Relaxed crystal structures

Sn3MoO6 (P6322), relaxed in r2SCAN+rVV10:
{"group": "P6_322", "cell": {"a": 5.274, "c": 13.589}, "sites": [["Sn", "2c", "1/3", "2/3", 0.25], ["Sn", "4f", "1/3", "2/3", 0.5872], ["Mo", "2b", 0, 0, 0.25], ["O", "12i", 0.0106, 0.3279, 0.1686]]}

Sn3MoO6 (P-1), relaxed in r2SCAN+rVV10:
{"group": "P-1", "cell": {"a": 10.747, "b": 4.869, "c": 5.683, "alpha": 92.35, "beta": 101.65, "gamma": 90.15}, "sites": [["Mo", "2i", 0.098, -0.0014, 0.923], ["Sn", "2i", 0.1315, 0.4857, 0.4322], ["Sn", "2i", 0.3646, -0.0037, 0.7095], ["Sn", "2i", 0.366, 0.4955, 0.1622], ["O", "2i", 0.0565, 0.7816, 0.1872], ["O", "2i", 0.0441, 0.7019, 0.6723], ["O", "2i", 0.1896, 0.279, 0.152], ["O", "2i", 0.1871, 0.1869, 0.6706], ["O", "2i", 0.2785, 0.8051, 0.9604], ["O", "2i", 0.3065, 0.6607, 0.4712]]}

Sn3MoO6 (P21), relaxed in r2SCAN+rVV10:
{"group": "P2_1", "cell": {"a": 5.437, "b": 7.31, "c": 7.954, "beta": 89.75}, "sites": [["Mo", "2a", 0.7597, 0, 0.7518], ["Sn", "2a", 0.7813, 0.8764, 0.2801], ["Sn", "2a", 0.2571, 0.9101, -0.0126], ["Sn", "2a", 0.2503, -0.0071, 0.5205], ["O", "2a", 0.8472, 0.1428, 0.9348], ["O", "2a", 0.6771, 0.8961, 0.537], ["O", "2a", 0.456, 0.1416, 0.718], ["O", "2a", 0.0807, 0.8726, 0.7506], ["O", "2a", 0.9689, 0.1866, 0.6128], ["O", "2a", 0.6019, 0.8268, 0.8736]]}

Sn3MoO6 (P21/c), relaxed in r2SCAN+rVV10:
{"group": "P2_1/c", "cell": {"a": 21.508, "b": 4.857, "c": 5.696, "beta": 101.83}, "sites": [["Mo", "4e", 0.0516, 0.0099, 0.938], ["Sn", "4e", 0.1768, -0.0014, 0.707], ["Sn", "4e", 0.5623, 0.0018, 0.8887], ["Sn", "4e", 0.6885, 0.0014, 0.6555], ["O", "4e", 0.0256, 0.7735, 0.1912], ["O", "4e", 0.0882, 0.2887, 0.1809], ["O", "4e", 0.1405, 0.829, 0.9917], ["O", "4e", 0.5254, 0.8091, 0.1542], ["O", "4e", 0.6001, 0.3042, 0.1294], ["O", "4e", 0.6515, 0.8214, 0.9344]]}

Sn3MoO6 (P21/c), relaxed in r2SCAN+rVV10:
{"group": "P2_1/c", "cell": {"a": 42.194, "b": 4.853, "c": 5.697, "beta": 94.13}, "sites": [["Mo", "4e", 0.0304, 0.9905, 0.8634], ["Mo", "4e", 0.0823, 0.0084, 0.69], ["Sn", "4e", 0.1449, -0.0005, 0.395], ["Sn", "4e", 0.2124, -0.0027, 0.9652], ["Sn", "4e", 0.2754, 0.0001, 0.6667], ["Sn", "4e", 0.3384, 0.0022, 0.3685], ["Sn", "4e", 0.4057, -0.0012, 0.9396], ["Sn", "4e", 0.4689, -0.0018, 0.6428], ["O", "4e", 0.0694, 0.7756, 0.9594], ["O", "4e", 0.0438, 0.2218, 0.5984], ["O", "4e", 0.0124, 0.7001, 0.6506], ["O", "4e", 0.1007, 0.2888, 0.9139], ["O", "4e", 0.1268, 0.8293, 0.6986], ["O", "4e", 0.2306, 0.1786, 0.6673], ["O", "4e", 0.2568, 0.6956, 0.4461], ["O", "4e", 0.294, 0.3044, 0.8873], ["O", "4e", 0.3201, 0.8214, 0.6662], ["O", "4e", 0.4242, 0.1789, 0.6423], ["O", "4e", 0.4499, 0.6959, 0.4211], ["O", "4e", 0.4873, 0.1911, 0.3588]]}

Sn3MoO6 (Pc), relaxed in r2SCAN+rVV10:
{"group": "Pc", "cell": {"a": 41.72, "b": 4.896, "c": 6.099, "beta": 90.89}, "sites": [["Mo", "2a", 0.0324, 0.8926, 0.866], ["Mo", "2a", 0.0958, 0.1048, 0.6253], ["Mo", "2a", 0.9719, 0.0974, 0.1164], ["Mo", "2a", 0.9113, 0.918, 0.3758], ["Sn", "2a", 0.8483, 0.2488, 0.5822], ["Sn", "2a", 0.1559, 0.1964, 0.2379], ["Sn", "2a", 0.2259, -0.2013, 0.3859], ["Sn", "2a", 0.3107, -0.1687, 0.7336], ["Sn", "2a", 0.3727, -0.339, 0.4216], ["Sn", "2a", 0.4335, -0.1539, 0.1121], ["Sn", "2a", 0.4988, 0.4292, 0.2383], ["Sn", "2a", 0.5652, -0.2772, 0.7673], ["Sn", "2a", 0.6287, 0.2218, 0.5876], ["Sn", "2a", 0.6984, 0.0498, 0.0898], ["Sn", "2a", 0.7397, 0.4489, 0.592], ["Sn", "2a", 0.7804, 1.0502, 0.0987], ["O", "2a", 0.0769, 0.7751, 0.8235], ["O", "2a", 0.0494, 0.2018, 0.6755], ["O", "2a", 0.0171, 0.7886, 0.5582], ["O", "2a", 0.1031, 0.1902, 0.9329], ["O", "2a", 0.1789, 0.9228, 0.4471], ["O", "2a", 0.9259, 0.2163, 0.1694], ["O", "2a", 0.9574, 0.7875, 0.3185], ["O", "2a", 0.9871, 0.2231, 0.4194], ["O", "2a", 0.9006, 0.7564, 0.0839], ["O", "2a", 0.8628, -0.0926, 0.3927], ["O", "2a", 0.1295, 0.3136, 0.5667], ["O", "2a", 0.2241, 0.2532, 0.2448], ["O", "2a", 0.339, 0.0359, -0.0317], ["O", "2a", 0.4017, 0.4613, 0.6404], ["O", "2a", 0.4787, 0.2856, 0.5172], ["O", "2a", 0.5172, 0.1787, -0.0865], ["O", "2a", 0.586, 0.5716, 1.0619], ["O", "2a", 0.1971, 0.5595, 0.7878], ["O", "2a", 0.3437, 0.5232, 0.6964], ["O", "2a", 0.4049, 0.9892, 0.3683], ["O", "2a", 0.4621, 0.7444, 0.376], ["O", "2a", 0.4558, 0.7689, 0.6081], ["O", "2a", 0.5508, 0.8718, 0.4389], ["O", "2a", 0.609, 0.9241, 0.7875]]}

Sn3MoO6 (Pc), relaxed in r2SCAN+rVV10:
{"group": "Pc", "cell": {"a": 39.93, "b": 4.817, "c": 5.686, "beta": 94.76}, "sites": [["Mo", "2a", 0.0324, 0.2407, 0.866], ["Mo", "2a", 0.0875, 0.2576, 0.7002], ["Mo", "2a", 0.9677, 0.2593, 0.133], ["Mo", "2a", 0.9126, 0.2415, 0.3008], ["Sn", "2a", 0.8459, 0.2508, 0.5877], ["Sn", "2a", 0.1536, 0.2483, 0.427], ["Sn", "2a", 0.2199, 0.2503, 0.1495], ["Sn", "2a", 0.2862, 0.2499, 0.8724], ["Sn", "2a", 0.3525, 0.25, 0.5952], ["Sn", "2a", 0.4189, 0.2501, 0.318], ["Sn", "2a", 0.4852, 0.2495, 0.0409], ["Sn", "2a", 0.5515, 0.2519, 0.7626], ["Sn", "2a", 0.6188, 0.2492, 0.4741], ["Sn", "2a", 0.6885, 0.3114, -0.0352], ["Sn", "2a", 0.7331, 0.1916, 0.5303], ["Sn", "2a", 0.7775, 0.3162, 0.0114], ["O", "2a", 0.0735, 0.0264, 0.9678], ["O", "2a", 0.0469, 0.4718, 0.6022], ["O", "2a", 0.0131, 0.9504, 0.6507], ["O", "2a", 0.1074, 0.5446, 0.9219], ["O", "2a", 0.1335, 0.0659, 0.7131], ["O", "2a", 0.9266, 0.4763, 0.0343], ["O", "2a", 0.9533, 0.0261, 0.3955], ["O", "2a", 0.9871, 0.5487, 0.3488], ["O", "2a", 0.8928, 0.9627, 0.0736], ["O", "2a", 0.866, 0.422, 0.2879], ["O", "2a", 0.1733, 0.5612, 0.644], ["O", "2a", 0.2398, 0.5598, 0.3675], ["O", "2a", 0.3062, 0.5593, 0.0908], ["O", "2a", 0.3726, 0.5589, 0.8139], ["O", "2a", 0.4391, 0.5587, 0.537], ["O", "2a", 0.5054, 0.5569, 0.2609], ["O", "2a", 0.5722, 0.5523, 0.9875], ["O", "2a", 0.2, 0.9399, 0.9319], ["O", "2a", 0.2662, 0.9402, 0.6544], ["O", "2a", 0.3326, 0.9406, 0.377], ["O", "2a", 0.3989, 0.9406, 0.0998], ["O", "2a", 0.4653, 0.941, 0.8225], ["O", "2a", 0.5318, 0.9417, 0.5445], ["O", "2a", 0.5986, 0.069, 0.7671]]}

Sn3MoO6 (P21/c), relaxed in r2SCAN+rVV10:
{"group": "P2_1/c", "cell": {"a": 22.337, "b": 4.885, "c": 5.678, "beta": 102.71}, "sites": [["Mo", "4e", 0.0498, 0.01, 0.9404], ["Sn", "4e", 0.1706, 0.9958, 0.7161], ["Sn", "4e", 0.56, 0.5029, 0.3915], ["Sn", "4e", 0.6819, 0.4977, 0.1665], ["O", "4e", 0.025, 0.7754, 0.1943], ["O", "4e", 0.0853, 0.2909, 0.184], ["O", "4e", 0.1354, 0.8336, 1.0021], ["O", "4e", 0.5246, 0.3098, 0.6561], ["O", "4e", 0.5969, 0.8059, 0.6333], ["O", "4e", 0.6459, 0.3251, 0.4456]]}

Sn3MoO6 (P21/c), relaxed in r2SCAN+rVV10:
{"group": "P2_1/c", "cell": {"a": 21.831, "b": 4.87, "c": 5.679, "beta": 103.42}, "sites": [["Mo", "4e", 0.0511, 0.0099, 0.9434], ["Sn", "4e", 0.1753, 0.998, 0.7261], ["Sn", "4e", 0.5617, 0.002, 0.2149], ["Sn", "4e", 0.6868, 0.0005, 0.6577], ["O", "4e", 0.0254, 0.7738, 0.1942], ["O", "4e", 0.0876, 0.2893, 0.19], ["O", "4e", 0.1391, 0.8297, 0.0073], ["O", "4e", 0.5252, 0.8095, 0.8877], ["O", "4e", 0.5993, 0.3048, 0.0377], ["O", "4e", 0.65, 0.8219, 0.3168]]}

Sn3MoO6 (P21/c), relaxed in r2SCAN:
{"group": "P2_1/c", "cell": {"a": 22.046, "b": 4.886, "c": 5.707, "beta": 102.05}, "sites": [["Mo", "4e", 0.0503, 0.0102, 0.9383], ["Sn", "4e", 0.1725, 0.9969, 0.7091], ["Sn", "4e", 0.5608, 0.0024, 0.8898], ["Sn", "4e", 0.684, -0.0004, 0.6591], ["O", "4e", 0.0252, 0.7749, 0.1923], ["O", "4e", 0.086, 0.2898, 0.1807], ["O", "4e", 0.1372, 0.8311, 0.9946], ["O", "4e", 0.5249, 0.8093, 0.1546], ["O", "4e", 0.5978, 0.3048, 0.1312], ["O", "4e", 0.6479, 0.823, 0.9384]]}
